Relaxed structures from a DFT study of these cases:
- an O vacancy with added 2 H near the interface of amorphous HfO2 on amorphous In2O3
- an O vacancy near the interface of amorphous HfO2 on amorphous In2O3

They can include metastable forms and reference structures, such as a clean host or a free molecule. Learned potentials proposed many of the starting structures, and made any amorphous part.

A periodic cell (H2Hf40In52O157, charge +2), relaxed in r2SCAN:
251
Lattice="11 0 0 0 11 0 0 0 26.2338" pbc="T T T"
O 10.871 9.513 0.015
O 9.508 7.161 0.25
Hf 7.697 8.179 0.212
O 5.843 9.489 0.239
Hf 5.567 5.504 0.321
O 10.974 4.597 0.43
O 3.879 6.478 0.522
In 9.822 0.255 0.619
O 1.074 0.843 0.564
In 1.794 5.715 0.594
O 7.724 0.898 0.734
O 2.716 3.699 0.991
O 2.799 9.681 1.134
In 5.729 0.356 1.381
In 0.763 2.921 1.409
In 4.337 8.308 1.422
O 3.781 1.284 1.585
O 6.498 7.22 1.655
O 8.666 9.355 1.663
O 9.913 1.996 1.882
In 10.712 8.339 1.899
In 7.93 2.861 2.03
O 5.572 4.622 2.093
O 1.493 7.257 2.099
In 2.134 0.16 2.462
O 6.099 2.027 2.64
In 4.192 3.073 2.692
O 1.013 4.753 2.905
O 8.225 4.681 3.119
O 0.201 10.192 3.067
O 5.622 10.145 3.2
O 1.374 1.954 3.288
In 7.484 9.147 3.323
O 4.266 7.461 3.389
In 6.442 5.952 3.458
In 10.149 5.337 3.605
O 9.996 7.455 3.73
In 2.363 6.423 3.787
In 10.301 1.409 3.905
O 8.262 1.942 4.064
O 3.506 4.492 4.177
In 6.349 0.918 4.543
O 7.134 7.568 4.525
O 2.69 10.526 4.488
O 4.345 1.963 4.635
In 1.582 3.587 4.661
O 10.432 3.41 4.78
In 4.24 9.011 4.835
O 7.897 10.389 4.933
In 0.8 9.555 5.017
O 2.241 8.02 5.289
In 8.261 3.597 5.399
O 6.389 4.99 5.402
O 1.29 5.565 5.57
In 8.943 7.507 5.646
O 10.746 0.447 5.685
O 9.22 5.479 5.674
In 4.799 3.666 5.808
In 3.216 0.829 6.11
O 5.119 10.646 6.142
O 6.703 2.372 6.189
O 1.86 2.534 6.451
O 10.378 8.857 6.466
O 4.623 7.855 6.603
In 9.026 10.541 6.629
In 10.761 4.875 6.97
In 2.628 6.685 6.99
In 6.009 6.283 7.13
O 4.174 5.133 7.249
O 7.571 7.833 7.217
In 0.348 1.549 7.526
O 4.236 2.261 7.459
O 9.683 3.045 7.454
O 1.91 10.833 7.585
In 6.037 1.3 7.827
In 5.76 9.275 7.812
O 7.448 10.716 8.045
O 1.552 4.963 8.134
O 10.135 6.427 8.261
O 10.174 0.036 8.382
In 2.95 3.538 8.476
In 0.407 9.196 8.542
O 7.299 5.098 8.578
O 1.773 7.641 8.64
In 8.328 7.075 9.049
O 4.764 10.871 8.992
O 5.825 7.59 9.073
In 8.722 3.429 9.326
O 1.525 2.092 9.374
In 2.706 0.265 9.546
O 6.66 2.296 9.581
In 0.694 6.01 9.704
O 9.606 8.777 9.682
In 8.707 10.755 9.937
In 6.035 4.381 10.11
O 10.404 4.365 10.051
O 4.043 4.037 10.15
O 1.369 9.932 10.428
O 9.361 1.754 10.639
In 5.655 0.746 10.82
O 6.809 9.974 10.811
In 0.373 2.854 11.07
O 7.92 7.217 11.135
In 5.771 7.908 11.081
O 3.667 0.909 11.318
O 7.801 4.162 11.29
O 1.649 4.683 11.502
O 0.494 7.111 11.464
O 5.705 5.801 11.648
In 9.692 8.199 11.784
In 3.648 5.2 11.912
O 3.666 7.4 11.889
In 1.949 8.604 11.884
O 9.155 10.267 12.021
In 8.3 2.521 12.432
O 6.709 1.131 12.576
In 7.643 5.751 12.715
O 1.027 1.586 12.751
O 10.227 3.623 12.876
In 3.139 2.007 12.971
In 0.212 5.469 12.952
O 5.886 8.653 13.042
In 7.296 10.199 13.047
O 4.497 3.503 13.075
In 10.587 0.007 13.299
O 0.135 9 13.338
O 9.456 6.727 13.363
O 3.034 9.187 13.594
O 9.28 1.529 14.041
O 3.852 5.778 14.058
Hf 4.327 7.762 14.129
O 7.24 3.517 14.183
O 1.514 4.019 14.243
O 6.51 6.056 14.455
O 3.734 0.955 14.642
Hf 0.132 2.669 14.614
O 8.533 9.243 14.687
Hf 5.335 4.228 14.789
O 0.701 6.442 14.794
H 6.41 8.606 14.786
In 2.255 10.458 14.979
H 7.091 0.429 15.135
Hf 10.403 7.999 15.133
O 0.524 0.587 15.164
Hf 2.366 5.479 15.53
O 5.79 8.376 15.503
Hf 8.002 2.304 15.651
O 9.681 3.659 15.681
O 1.119 8.886 15.786
O 3.556 3.815 15.942
O 3.295 7.293 16.004
O 5.929 2.585 16.235
O 9.054 6.507 16.165
Hf 4.8 0.709 16.369
Hf 7.032 6.841 16.371
O 3.664 9.979 16.513
Hf 8.187 10.115 16.526
O 9.199 0.873 16.611
O 0.912 2.534 16.615
O 5.657 5.338 16.662
O 9.895 9.084 16.93
Hf 9.355 4.82 17.301
Hf 2.361 8.564 17.342
O 1.803 5.144 17.417
O 6.358 10.893 17.363
Hf 0.114 0.9 17.482
O 8.037 3.291 17.505
O 7.338 8.473 17.488
O 3.562 1.304 17.72
Hf 2.55 3.199 17.713
Hf 6.235 4.045 18.032
O 0.749 7.476 18.126
O 1.287 10.353 18.058
O 7.586 5.71 18.201
O 4.398 3.524 18.569
O 10.613 4.542 18.767
O 8.54 10.277 18.8
O 10.021 1.642 19.048
O 1.444 1.728 18.991
Hf 10.213 8.686 18.965
Hf 6.548 9.739 19.054
O 3.139 9.059 19.243
Hf 2.861 0.161 19.427
Hf 1.237 5.885 19.387
O 5.815 7.945 19.46
O 3.184 6.298 19.604
O 2.115 3.941 19.671
O 9.016 7.359 19.796
O 4.954 10.82 19.808
O 6.145 4.533 20.079
Hf 0.194 3.011 20.162
Hf 7.137 6.489 20.219
Hf 8.921 0.611 20.431
O 10.524 10.05 20.394
Hf 4.09 3.724 20.547
O 7.195 1.846 20.566
O 0.448 7.566 20.601
Hf 4.022 7.712 20.569
O 3.644 1.747 20.784
O 7.168 10.282 21.007
O 0.275 5.001 21.178
O 8.444 5.201 21.242
O 1.957 10.784 21.244
O 9.555 2.542 21.348
Hf 5.606 0.824 21.495
O 5.488 6.673 21.531
Hf 7.463 3.537 21.811
Hf 0.866 9.169 21.829
Hf 9.878 6.607 21.854
O 1.075 2.537 21.994
O 3.189 4.768 21.994
O 7.816 7.629 21.976
O 5.373 2.894 22.123
O 2.76 8.088 22.087
O 9.252 0.2 22.391
O 10.005 8.589 22.67
O 4.259 10.962 22.706
Hf 2.474 1.124 22.833
Hf 8.019 9.611 22.886
Hf 1.303 4.504 23.028
O 6.471 4.811 23.187
O 0.628 6.522 23.198
Hf 10.216 1.837 23.289
Hf 6.518 6.824 23.392
O 6.771 0.345 23.506
O 8.188 2.807 23.503
Hf 4.446 4.437 23.62
O 6.146 8.856 23.607
O 0.792 0.619 23.766
O 3 2.862 23.822
O 9.18 6.319 23.875
O 1.164 9.067 23.877
O 10.736 3.714 24.004
O 4.585 6.46 23.997
Hf 2.637 7.338 24.057
O 2.491 5.262 24.51
Hf 5.029 10.336 24.516
Hf 10.464 7.91 24.704
O 3.128 0.457 24.849
O 8.56 9.048 24.798
O 3.539 8.942 24.936
O 9.361 1.169 25.025
Hf 7.428 1.808 25.097
In 9.391 4.808 25.351
O 6.899 6.575 25.429
O 4.989 3.901 25.503
O 5.483 1.149 25.576
O 1.265 7.375 25.624
Hf 1.798 10.118 25.602
In 3.551 2.265 25.877
O 7.835 3.63 26.192

A periodic cell (H2Hf40In52O157, charge +4), relaxed in r2SCAN:
251
Lattice="11 0 0 0 11 0 0 0 26.2338" pbc="T T T"
O 10.874 9.486 0.041
Hf 7.701 8.179 0.233
O 5.86 9.485 0.238
Hf 5.574 5.451 0.31
O 9.514 7.17 0.289
O 10.954 4.559 0.407
In 9.804 0.229 0.629
O 1.071 0.786 0.567
In 1.791 5.661 0.595
O 3.891 6.422 0.57
O 7.702 0.882 0.706
O 2.688 3.645 0.985
O 2.847 9.611 1.245
In 5.706 0.326 1.385
In 0.728 2.885 1.415
In 4.416 8.255 1.446
O 3.753 1.246 1.587
O 6.481 7.23 1.667
O 8.663 9.377 1.669
O 9.879 1.961 1.907
In 10.7 8.311 1.92
In 7.896 2.85 2.025
O 5.603 4.573 2.082
O 1.452 7.178 2.112
In 2.131 0.134 2.515
O 6.09 1.973 2.652
In 4.202 3.038 2.668
O 0.954 4.662 2.891
O 0.207 10.144 3.077
O 8.185 4.657 3.162
O 5.583 10.101 3.199
O 1.315 1.906 3.304
In 7.466 9.156 3.315
O 4.308 7.373 3.423
In 6.319 5.984 3.465
In 10.126 5.325 3.58
O 9.951 7.429 3.713
In 2.379 6.377 3.755
In 10.257 1.408 3.951
O 8.229 1.951 4.084
O 3.503 4.452 4.134
O 7.077 7.583 4.513
O 2.68 10.51 4.526
In 6.333 0.897 4.596
O 4.341 1.939 4.646
In 1.599 3.535 4.629
In 4.244 8.983 4.832
O 10.419 3.404 4.899
O 7.901 10.389 4.927
In 0.789 9.525 5.023
O 2.247 7.995 5.235
In 8.137 3.669 5.305
O 6.332 4.996 5.393
O 1.302 5.541 5.505
In 8.889 7.516 5.59
O 10.728 0.423 5.712
O 9.188 5.494 5.673
In 4.778 3.627 5.822
In 3.235 0.805 6.137
O 5.108 10.607 6.132
O 6.693 2.372 6.256
O 1.879 2.523 6.447
O 10.356 8.814 6.468
O 4.593 7.845 6.641
In 9.006 10.515 6.644
In 10.781 4.757 6.802
In 2.627 6.657 6.904
In 5.967 6.268 7.148
O 4.122 5.115 7.187
O 7.552 7.855 7.173
In 0.357 1.541 7.54
O 4.234 2.231 7.515
O 1.912 10.831 7.605
O 9.835 3.062 7.68
In 5.727 9.31 7.812
In 6.069 1.365 7.988
O 1.49 4.935 8.085
O 7.442 10.731 8.068
O 10.164 0.028 8.398
In 2.927 3.546 8.472
O 9.839 5.926 8.458
O 1.646 7.624 8.465
In 0.469 9.309 8.493
O 7.213 5.1 8.583
In 8.217 7.162 9.033
O 5.904 7.624 9.08
O 4.772 10.839 9.062
O 1.529 2.066 9.377
In 9.051 3.979 9.382
In 0.639 6.109 9.535
In 2.758 0.286 9.569
O 9.684 8.692 9.607
O 6.495 2.177 9.859
In 8.704 10.784 9.939
O 4.066 4.287 10.008
In 6.094 4.257 10.144
O 1.461 9.865 10.381
O 9.392 1.763 10.649
O 10.725 4.493 10.562
O 6.827 9.987 10.836
In 5.565 0.681 11.045
In 0.363 2.565 11.118
In 5.807 7.829 11.09
O 7.954 4.171 11.231
O 7.982 7.22 11.16
O 3.576 0.998 11.392
O 0.71 6.969 11.428
O 5.818 5.725 11.687
In 9.846 8.123 11.661
O 1.986 4.028 11.872
In 3.755 5.177 11.881
O 3.743 7.335 11.85
In 2.051 8.578 11.856
O 9.217 10.168 11.978
In 8.294 2.455 12.377
In 0.301 5.23 12.709
In 7.724 5.71 12.744
O 6.74 0.995 12.823
O 0.884 1.396 12.877
In 2.934 2.316 12.915
O 10.231 3.5 13.008
O 5.929 8.583 13.034
In 7.372 10.014 12.99
O 4.669 3.453 13.074
O 0.246 8.934 13.235
O 9.58 6.673 13.282
In 10.415 10.87 13.503
O 3.109 9.119 13.588
O 9.155 1.505 14.11
O 7.368 3.762 14.062
O 3.925 5.733 14.056
Hf 4.437 7.714 14.127
O 1.606 3.822 14.402
O 3.418 1.068 14.54
O 6.55 6.23 14.464
O 0.875 6.315 14.524
Hf 0.155 2.575 14.683
Hf 5.406 4.279 14.723
O 8.83 9.426 14.747
Hf 10.558 7.761 14.88
In 2.168 10.383 14.868
O 0.436 0.478 15.298
Hf 2.442 5.414 15.511
Hf 8.116 2.548 15.59
O 5.715 8.414 15.621
O 9.743 3.791 15.727
O 1.054 8.777 15.782
O 6.028 2.546 15.994
O 3.666 3.773 15.966
O 3.297 7.288 15.981
Hf 4.584 0.96 16.111
O 9.172 6.682 16.183
H 5.149 9.024 16.152
Hf 7.048 6.962 16.349
O 3.793 10.025 16.333
O 9.076 1.058 16.613
O 5.693 5.433 16.64
Hf 8.463 10.149 16.645
O 0.875 2.482 16.693
O 6.372 0.07 17.041
Hf 2.44 8.588 17.318
Hf 9.374 4.944 17.352
O 1.832 5.161 17.397
O 10.185 9.721 17.406
H 6.715 0.876 17.463
O 7.992 3.448 17.5
O 7.409 8.629 17.468
Hf 0.12 0.797 17.553
O 3.53 1.365 17.62
Hf 2.522 3.206 17.724
O 1.577 10.405 17.971
Hf 6.229 4.213 18.08
O 7.613 5.868 18.199
O 0.889 7.522 18.206
O 4.437 3.514 18.574
O 10.636 4.612 18.784
O 8.233 10.64 18.799
O 1.462 1.703 19.034
O 10.031 1.68 19.06
O 3.39 9.059 19.139
Hf 6.46 9.8 19.073
Hf 10.409 8.653 19.157
Hf 2.942 0.19 19.373
Hf 1.307 5.899 19.445
O 5.877 7.969 19.486
O 5.031 0.081 19.652
O 2.127 3.95 19.66
O 3.255 6.264 19.691
O 9.067 7.416 19.842
O 6.149 4.644 20.09
Hf 0.206 3.031 20.16
Hf 7.181 6.562 20.282
Hf 8.864 0.706 20.422
O 10.508 10.149 20.418
O 7.183 1.929 20.6
Hf 4.104 3.783 20.556
Hf 4.043 7.738 20.63
O 0.528 7.659 20.696
O 3.639 1.798 20.83
O 7.036 10.262 21.032
O 2.104 10.71 21.125
O 0.316 5.049 21.186
O 8.485 5.236 21.265
O 9.566 2.582 21.361
Hf 5.608 0.889 21.507
O 5.509 6.736 21.575
Hf 7.483 3.595 21.86
Hf 9.924 6.644 21.913
O 1.103 2.583 21.965
O 3.19 4.782 22.019
O 7.842 7.648 22.02
Hf 0.88 9.354 22.002
O 5.379 2.951 22.13
O 2.78 8.136 22.143
O 9.115 0.241 22.372
Hf 2.494 1.125 22.73
O 10.018 8.628 22.73
O 4.272 10.961 22.678
Hf 7.994 9.624 22.908
Hf 1.31 4.489 23.049
O 0.694 0.364 23.213
Hf 10.202 1.794 23.244
O 6.483 4.832 23.215
O 0.624 6.5 23.264
Hf 6.531 6.838 23.447
O 6.744 0.363 23.528
O 8.195 2.815 23.526
Hf 4.446 4.42 23.645
O 6.128 8.863 23.624
O 2.98 2.827 23.815
O 9.182 6.305 23.9
O 10.756 3.643 24.003
O 4.6 6.436 24.043
O 1.199 9.021 23.985
Hf 2.649 7.314 24.092
O 2.501 5.235 24.533
Hf 4.993 10.318 24.511
O 2.977 0.398 24.783
Hf 10.469 7.89 24.759
O 8.54 9.034 24.813
O 9.384 1.135 25.003
O 3.576 8.893 25.013
Hf 7.411 1.763 25.094
In 9.381 4.731 25.317
O 4.97 3.851 25.509
O 6.912 6.56 25.462
O 5.417 1.116 25.57
O 1.297 7.365 25.682
Hf 1.848 9.994 25.751
In 3.49 2.199 25.86
O 7.806 3.605 26.191

A periodic cell (H2Hf40In52O157, charge +4), relaxed in r2SCAN:
251
Lattice="11 0 0 0 11 0 0 0 26.2338" pbc="T T T"
O 10.872 9.533 0.002
Hf 7.708 8.197 0.218
O 5.838 9.51 0.249
Hf 5.607 5.493 0.328
O 9.519 7.202 0.273
O 10.965 4.606 0.422
In 1.808 5.703 0.544
O 3.907 6.455 0.523
O 1.058 0.859 0.571
In 9.813 0.266 0.653
O 7.707 0.929 0.755
O 2.701 3.703 0.998
O 2.789 9.691 1.137
In 5.708 0.369 1.399
In 0.74 2.931 1.412
In 4.326 8.306 1.38
O 3.763 1.298 1.596
O 6.497 7.228 1.635
O 8.662 9.404 1.654
O 9.887 2.019 1.92
In 10.724 8.344 1.878
In 7.898 2.881 2.044
O 5.592 4.612 2.099
O 1.493 7.228 2.06
In 2.115 0.169 2.469
O 6.087 2.023 2.677
In 4.198 3.08 2.691
O 0.962 4.724 2.909
O 0.196 10.182 3.05
O 8.182 4.695 3.176
O 5.591 10.168 3.22
O 1.328 1.951 3.304
In 7.468 9.211 3.3
O 4.296 7.442 3.373
In 6.313 6.032 3.459
In 10.122 5.372 3.577
In 2.369 6.418 3.733
O 9.986 7.478 3.707
In 10.269 1.465 3.953
O 8.235 1.983 4.105
O 3.506 4.507 4.152
O 7.082 7.63 4.49
O 2.67 10.551 4.501
In 6.325 0.94 4.599
In 1.602 3.582 4.633
O 4.334 1.985 4.663
In 4.235 9.029 4.808
O 10.421 3.455 4.905
O 7.875 10.415 4.948
In 0.775 9.559 4.996
O 2.243 8.035 5.212
In 8.135 3.713 5.306
O 6.325 5.041 5.399
O 1.304 5.588 5.515
In 8.881 7.564 5.58
O 10.716 0.46 5.704
O 9.184 5.543 5.679
In 4.771 3.672 5.836
In 3.216 0.839 6.128
O 5.094 10.645 6.142
O 6.693 2.415 6.265
O 1.873 2.559 6.445
O 10.34 8.865 6.46
O 4.584 7.871 6.626
In 8.986 10.565 6.648
In 10.778 4.809 6.799
In 2.625 6.701 6.894
O 4.121 5.152 7.224
In 5.966 6.3 7.158
O 7.54 7.878 7.168
In 0.34 1.586 7.524
O 4.226 2.265 7.519
O 1.881 10.865 7.592
O 9.82 3.113 7.67
In 5.708 9.328 7.799
In 6.058 1.399 7.975
O 1.486 4.958 8.087
O 7.417 10.753 8.111
O 10.132 0.083 8.394
O 1.59 7.663 8.423
In 2.935 3.583 8.494
O 9.807 5.982 8.491
In 0.415 9.343 8.47
O 7.187 5.129 8.612
O 4.715 10.855 9.037
In 8.159 7.219 9.074
O 5.935 7.682 9.109
O 1.514 2.097 9.365
In 9.051 4.048 9.365
In 0.641 6.136 9.523
In 2.693 0.303 9.562
O 9.615 8.758 9.617
O 6.499 2.162 9.881
In 8.677 10.822 9.953
O 4.066 4.193 10.089
In 6.084 4.262 10.174
O 1.378 9.902 10.37
O 10.743 4.484 10.548
O 9.393 1.774 10.673
In 5.465 0.661 10.947
O 6.712 9.997 10.95
In 0.401 2.564 11.128
In 5.661 7.834 11.14
O 7.965 4.239 11.226
O 7.903 7.322 11.233
O 3.599 7.284 11.329
O 3.518 1.02 11.406
O 0.625 6.998 11.397
O 5.797 5.738 11.726
In 9.807 8.159 11.669
In 2.038 8.546 11.761
O 1.985 4.074 11.918
In 3.738 5.238 11.915
O 9.113 10.206 11.995
In 8.396 2.562 12.379
In 0.273 5.249 12.658
O 6.611 1.011 12.837
In 7.69 5.768 12.765
O 0.892 1.362 12.878
In 2.938 2.333 12.998
O 10.285 3.486 13.012
In 7.31 9.871 13.03
O 4.665 3.485 13.138
O 5.776 8.533 13.179
O 0.178 8.927 13.227
O 9.58 6.654 13.275
H 6.034 1.552 13.404
O 3.02 8.974 13.538
In 10.357 10.848 13.512
O 7.358 3.672 14.031
O 9.1 1.473 14.062
O 3.996 5.903 14.11
O 1.683 3.703 14.431
O 3.579 0.974 14.515
O 0.907 6.26 14.481
O 6.722 6.132 14.602
Hf 4.369 7.899 14.557
Hf 0.171 2.53 14.699
O 8.704 9.453 14.725
Hf 5.444 4.308 14.777
In 2.151 10.39 14.752
Hf 10.598 7.691 14.878
O 0.438 0.449 15.263
Hf 2.454 5.353 15.52
Hf 8.1 2.48 15.606
O 9.756 3.724 15.703
O 1.06 8.748 15.734
O 6.021 2.375 15.88
O 5.872 8.292 15.91
O 3.727 3.816 15.992
O 3.739 9.769 16.069
Hf 4.7 0.728 16.167
O 9.307 6.579 16.224
O 3.266 7.145 16.203
H 5.841 9.163 16.374
Hf 7.206 6.853 16.478
O 9.139 1.041 16.566
Hf 8.398 10.175 16.65
O 0.912 2.415 16.69
O 5.78 5.338 16.724
O 6.279 10.634 16.945
Hf 2.371 8.58 17.335
Hf 9.443 4.826 17.358
O 1.756 5.036 17.362
O 10.197 9.765 17.354
O 8.01 3.362 17.489
Hf 0.12 0.748 17.558
O 3.575 1.222 17.609
O 7.794 8.482 17.617
Hf 2.57 3.124 17.718
O 1.608 10.411 17.95
O 0.811 7.459 18.129
Hf 6.28 4.115 18.16
O 7.715 5.749 18.266
O 4.48 3.393 18.586
O 10.65 4.522 18.822
O 8.219 10.717 18.768
O 1.497 1.675 19.038
Hf 10.275 8.569 19.021
Hf 6.484 9.823 19.025
O 10.066 1.638 19.081
O 3.323 9.069 19.155
Hf 2.923 0.171 19.447
Hf 1.299 5.843 19.4
O 5.897 7.958 19.397
O 2.164 3.91 19.645
O 3.238 6.264 19.585
O 5.014 10.995 19.72
O 9.072 7.317 19.922
O 6.128 4.625 20.124
Hf 0.233 2.978 20.191
Hf 7.176 6.549 20.289
O 10.491 10.018 20.312
Hf 8.87 0.701 20.44
Hf 4.053 7.705 20.544
O 7.185 1.921 20.615
Hf 4.108 3.715 20.565
O 0.515 7.557 20.585
O 3.643 1.755 20.848
O 7.104 10.272 21.022
O 0.338 4.989 21.181
O 1.962 10.759 21.22
O 8.468 5.2 21.282
O 9.571 2.561 21.375
Hf 5.624 0.854 21.547
O 5.507 6.761 21.541
Hf 0.881 9.166 21.835
Hf 7.478 3.575 21.886
Hf 9.92 6.582 21.885
O 1.097 2.522 22.003
O 3.208 4.78 21.991
O 7.827 7.636 22.03
O 2.779 8.101 22.045
O 5.38 2.923 22.16
O 9.257 0.197 22.379
O 10.025 8.583 22.659
O 4.258 10.938 22.693
Hf 2.487 1.119 22.836
Hf 8.026 9.623 22.883
Hf 1.333 4.485 23.043
O 6.467 4.857 23.199
O 0.679 6.525 23.179
Hf 10.223 1.819 23.314
Hf 6.495 6.872 23.431
O 6.762 0.396 23.493
O 8.215 2.856 23.562
Hf 4.449 4.449 23.636
O 6.153 8.894 23.633
O 0.796 0.603 23.762
O 2.991 2.872 23.821
O 9.242 6.312 23.901
O 1.185 9.072 23.864
O 10.765 3.696 24.009
O 4.572 6.481 23.986
Hf 2.636 7.35 24.038
O 2.506 5.268 24.524
Hf 5.021 10.35 24.532
Hf 10.471 7.922 24.712
O 3.128 0.47 24.845
O 8.563 9.048 24.787
O 3.539 8.949 24.944
O 9.35 1.16 25.041
Hf 7.418 1.819 25.126
In 9.392 4.772 25.334
O 6.921 6.584 25.431
O 4.993 3.9 25.507
O 5.474 1.158 25.589
O 1.274 7.389 25.614
Hf 1.793 10.13 25.603
In 3.538 2.276 25.884
O 7.809 3.657 26.215

A periodic cell (H2Hf40In52O157, charge +4), relaxed in r2SCAN:
251
Lattice="11 0 0 0 11 0 0 0 26.2338" pbc="T T T"
Hf 7.7 8.178 0.219
Hf 5.645 5.461 0.338
O 9.512 7.187 0.264
O 5.816 9.486 0.26
O 10.969 4.6 0.422
In 1.82 5.691 0.513
O 3.933 6.418 0.504
O 1.042 0.855 0.572
In 9.802 0.262 0.653
O 7.697 0.93 0.753
O 2.698 3.694 0.993
O 2.768 9.691 1.116
In 4.28 8.282 1.347
In 5.702 0.351 1.407
In 0.737 2.925 1.414
O 3.759 1.288 1.598
O 6.531 7.171 1.621
O 8.657 9.396 1.645
O 9.879 2.015 1.925
In 10.736 8.329 1.864
O 1.52 7.218 2.033
In 7.891 2.874 2.053
O 5.604 4.583 2.111
In 2.107 0.16 2.463
O 6.087 2.002 2.684
In 4.199 3.064 2.699
O 0.967 4.718 2.913
O 0.2 10.162 3.044
O 8.188 4.685 3.182
O 5.602 10.166 3.236
O 1.326 1.944 3.304
O 4.305 7.438 3.347
In 7.479 9.212 3.302
In 6.32 6.022 3.46
In 10.127 5.36 3.58
In 2.376 6.404 3.719
O 10.004 7.467 3.699
In 10.269 1.464 3.959
O 8.235 1.981 4.115
O 3.512 4.499 4.153
O 7.095 7.625 4.482
O 2.675 10.546 4.499
In 6.331 0.931 4.61
In 1.608 3.572 4.636
O 4.339 1.98 4.672
In 4.245 9.024 4.793
O 10.427 3.451 4.911
O 7.891 10.411 4.949
In 0.784 9.548 4.99
O 2.257 8.023 5.192
In 8.142 3.71 5.317
O 6.332 5.036 5.401
O 1.317 5.58 5.516
In 8.893 7.561 5.575
O 10.727 0.455 5.704
O 9.193 5.54 5.685
In 4.779 3.665 5.843
In 3.223 0.83 6.134
O 5.101 10.639 6.144
O 6.7 2.412 6.277
O 1.882 2.551 6.449
O 10.352 8.857 6.455
O 4.597 7.866 6.614
In 9 10.556 6.65
In 10.793 4.812 6.803
In 2.641 6.694 6.882
O 4.132 5.147 7.229
In 5.977 6.297 7.159
O 7.552 7.876 7.165
In 0.35 1.58 7.528
O 4.236 2.257 7.528
O 1.892 10.86 7.6
O 9.834 3.116 7.679
In 5.715 9.323 7.796
In 6.067 1.392 7.988
O 1.497 4.947 8.095
O 7.426 10.745 8.107
O 10.144 0.076 8.395
O 1.596 7.654 8.398
In 2.946 3.576 8.505
O 9.83 5.996 8.498
In 0.436 9.34 8.477
O 7.193 5.128 8.611
O 4.722 10.844 9.043
In 8.17 7.228 9.073
O 5.947 7.677 9.106
O 1.525 2.084 9.374
In 9.066 4.085 9.351
In 0.675 6.139 9.532
In 2.701 0.287 9.576
O 9.635 8.756 9.618
O 6.508 2.142 9.901
In 8.686 10.794 9.954
O 4.071 4.185 10.103
In 6.089 4.246 10.172
O 1.409 9.87 10.385
O 10.754 4.484 10.554
O 9.427 1.716 10.702
O 6.739 9.984 10.933
In 5.474 0.632 10.956
In 0.411 2.56 11.128
In 5.642 7.798 11.136
O 7.985 4.214 11.201
O 7.93 7.319 11.229
O 3.58 7.249 11.263
O 3.53 1.008 11.421
O 0.655 6.993 11.408
O 5.812 5.718 11.727
In 9.849 8.152 11.665
In 2.08 8.541 11.818
O 1.985 4.055 11.925
In 3.739 5.243 11.931
O 9.132 10.185 12.008
In 8.4 2.512 12.347
In 0.281 5.235 12.665
In 7.723 5.753 12.727
O 6.632 0.957 12.849
O 0.887 1.365 12.907
In 2.939 2.316 13.011
O 10.261 3.467 13.013
In 7.326 9.797 13.009
O 4.616 3.524 13.134
O 5.791 8.474 13.154
O 0.229 8.939 13.233
O 9.606 6.657 13.271
H 6.064 1.485 13.436
In 10.368 10.84 13.525
O 3.107 9.012 13.557
O 7.319 3.627 13.918
O 9.084 1.435 14.145
O 4.064 5.977 14.172
O 1.668 3.743 14.442
O 0.934 6.289 14.458
O 3.559 0.978 14.553
O 6.847 6.002 14.614
Hf 0.178 2.551 14.704
Hf 4.481 8.034 14.735
O 8.771 9.423 14.703
Hf 5.41 4.346 14.758
In 2.152 10.378 14.767
Hf 10.608 7.699 14.882
O 0.416 0.464 15.3
Hf 8.03 2.562 15.486
Hf 2.476 5.415 15.512
O 9.727 3.722 15.684
O 1.086 8.748 15.746
O 5.979 2.395 15.821
O 6.126 8.379 15.838
O 3.708 3.853 15.992
O 3.774 9.747 16.083
Hf 4.714 0.694 16.2
O 9.337 6.582 16.217
O 3.315 7.165 16.279
Hf 7.179 6.859 16.431
Hf 8.262 10.031 16.605
O 8.964 1.073 16.705
O 0.892 2.433 16.698
O 5.737 5.383 16.721
O 6.327 10.763 17.062
Hf 9.412 4.842 17.339
O 1.73 5.069 17.339
O 10.157 9.845 17.282
O 7.954 3.367 17.422
Hf 2.348 8.55 17.382
Hf 0.178 0.716 17.551
O 3.57 1.235 17.613
H 8.751 1.368 17.616
Hf 2.557 3.161 17.691
O 8.002 8.422 17.709
O 1.64 10.416 17.934
Hf 6.248 4.144 18.14
O 0.725 7.495 18.114
O 7.702 5.734 18.271
O 4.457 3.406 18.578
O 10.618 4.515 18.8
O 8.229 10.673 18.789
Hf 10.129 8.592 18.933
O 10.017 1.632 19.022
O 1.473 1.669 19.041
Hf 6.447 9.854 19.034
O 3.324 9.104 19.169
Hf 1.242 5.861 19.385
O 5.899 7.969 19.361
Hf 2.921 0.19 19.466
O 3.171 6.33 19.519
O 2.142 3.926 19.623
O 5.001 0.012 19.761
O 9.057 7.287 19.95
O 6.104 4.616 20.116
Hf 0.211 2.975 20.172
Hf 7.161 6.544 20.273
O 10.459 10.004 20.263
Hf 8.871 0.67 20.457
Hf 4.034 7.711 20.523
O 7.183 1.909 20.62
Hf 4.087 3.701 20.559
O 0.476 7.538 20.568
O 3.613 1.758 20.86
O 7.1 10.279 21.034
O 0.308 4.97 21.164
O 1.924 10.764 21.217
O 8.445 5.188 21.279
O 9.573 2.528 21.358
O 5.486 6.764 21.509
Hf 5.628 0.856 21.581
Hf 0.845 9.146 21.787
Hf 7.451 3.574 21.882
Hf 9.901 6.572 21.868
O 1.082 2.52 21.991
O 3.194 4.786 21.968
O 7.8 7.631 22.033
O 2.758 8.109 22.013
O 5.364 2.919 22.16
O 9.264 0.176 22.391
O 10.004 8.574 22.641
O 4.238 10.936 22.697
Hf 2.467 1.116 22.836
Hf 8.017 9.607 22.887
Hf 1.316 4.479 23.025
O 0.683 6.523 23.148
O 6.439 4.861 23.187
Hf 10.211 1.822 23.318
Hf 6.451 6.877 23.412
O 6.746 0.403 23.494
O 8.201 2.851 23.551
Hf 4.424 4.452 23.631
O 6.138 8.901 23.633
O 0.787 0.625 23.797
O 2.976 2.873 23.809
O 1.16 9.08 23.833
O 9.254 6.309 23.899
O 4.53 6.493 23.937
O 10.749 3.702 24.001
Hf 2.607 7.354 24.004
O 2.49 5.264 24.511
Hf 5.002 10.346 24.537
Hf 10.458 7.922 24.696
O 3.12 0.475 24.846
O 8.555 9.044 24.787
O 3.514 8.948 24.928
O 9.333 1.172 25.046
Hf 7.403 1.828 25.129
In 9.391 4.788 25.346
O 6.902 6.585 25.403
O 4.993 3.891 25.492
O 5.467 1.147 25.597
O 1.261 7.385 25.593
Hf 1.768 10.137 25.579
In 3.536 2.273 25.883
O 7.788 3.678 26.22
O 10.859 9.527 26.228
